Relaxed crystal structures

PtRuSiS3 (P21), relaxed in r2SCAN:
{"group": "P2_1", "cell": {"a": 5.735, "b": 5.714, "c": 5.737, "beta": 91.52}, "sites": [["Ru", "2a", 0.2524, 0, -0.0043], ["Pt", "2a", 0.7405, 0.0048, 0.4981], ["Si", "2a", 0.6407, 0.3943, 0.384], ["S", "2a", 0.8603, 0.6081, 0.6163], ["S", "2a", 0.3712, 0.3823, 0.8925], ["S", "2a", 0.1383, 0.6172, 0.1074]]}

NiPtSi2S2 (P21), relaxed in r2SCAN:
{"group": "P2_1", "cell": {"a": 5.743, "b": 5.619, "c": 5.659, "beta": 90.08}, "sites": [["Ni", "2a", 0.2502, 0, -0.0032], ["Pt", "2a", 0.7413, 0.0036, 0.4877], ["Si", "2a", 0.6343, 0.3972, 0.3816], ["S", "2a", 0.8556, 0.6049, 0.6234], ["Si", "2a", 0.3731, 0.3872, 0.8996], ["S", "2a", 0.1318, 0.6166, 0.1074]]}

PtBS (P21/c), relaxed in r2SCAN:
{"group": "P2_1/c", "cell": {"a": 5.608, "b": 5.55, "c": 5.553, "beta": 110}, "sites": [["Pt", "4e", 0.2905, 0.0174, 0.2891], ["B", "4e", 0.3421, 0.3792, 0.1843], ["S", "4e", 0.1711, 0.5941, 0.3405]]}

Be2PtS3 (P-4m2), relaxed in r2SCAN:
{"group": "P-4m2", "cell": {"a": 3.474, "c": 15.752}, "sites": [["Pt", "2g", 0, 0.5, 0.096], ["Be", "2g", 0, 0.5, 0.7302], ["Be", "2g", 0, 0.5, 0.4233], ["S", "1a", 0, 0, 0], ["S", "2e", 0, 0, 0.1955], ["S", "2f", 0.5, 0.5, 0.3465], ["S", "1d", 0, 0, 0.5]]}

Be2PtS3 (P-4m2), relaxed in r2SCAN:
{"group": "P-4m2", "cell": {"a": 3.468, "c": 31.599}, "sites": [["Pt", "2g", 0, 0.5, 0.0487], ["Pt", "2g", 0, 0.5, 0.8547], ["Be", "2g", 0, 0.5, 0.232], ["Be", "2g", 0, 0.5, 0.6914], ["Be", "2g", 0, 0.5, 0.3851], ["Be", "2g", 0, 0.5, 0.5383], ["S", "1a", 0, 0, 0], ["S", "2e", 0, 0, 0.0973], ["S", "2e", 0, 0, 0.1949], ["S", "2f", 0.5, 0.5, 0.2702], ["S", "2e", 0, 0, 0.3468], ["S", "2f", 0.5, 0.5, 0.4234], ["S", "1d", 0, 0, 0.5]]}

Be2PtS3 (P-4m2), relaxed in r2SCAN:
{"group": "P-4m2", "cell": {"a": 3.466, "c": 63.297}, "sites": [["Pt", "2g", 0, 0.5, 0.0243], ["Pt", "2g", 0, 0.5, 0.9271], ["Pt", "2g", 0, 0.5, 0.1215], ["Pt", "2g", 0, 0.5, 0.8302], ["Be", "2g", 0, 0.5, 0.2131], ["Be", "2g", 0, 0.5, 0.7486], ["Be", "2g", 0, 0.5, 0.2896], ["Be", "2g", 0, 0.5, 0.6721], ["Be", "2g", 0, 0.5, 0.3661], ["Be", "2g", 0, 0.5, 0.5956], ["Be", "2g", 0, 0.5, 0.4426], ["Be", "2g", 0, 0.5, 0.5191], ["S", "1a", 0, 0, 0], ["S", "2e", 0, 0, 0.0486], ["S", "2e", 0, 0, 0.0972], ["S", "2e", 0, 0, 0.1458], ["S", "2e", 0, 0, 0.1946], ["S", "2e", 0, 0, 0.2705], ["S", "2e", 0, 0, 0.347], ["S", "2e", 0, 0, 0.4235], ["S", "2f", 0.5, 0.5, 0.2322], ["S", "2f", 0.5, 0.5, 0.3087], ["S", "2f", 0.5, 0.5, 0.3852], ["S", "2f", 0.5, 0.5, 0.4617], ["S", "1d", 0, 0, 0.5]]}
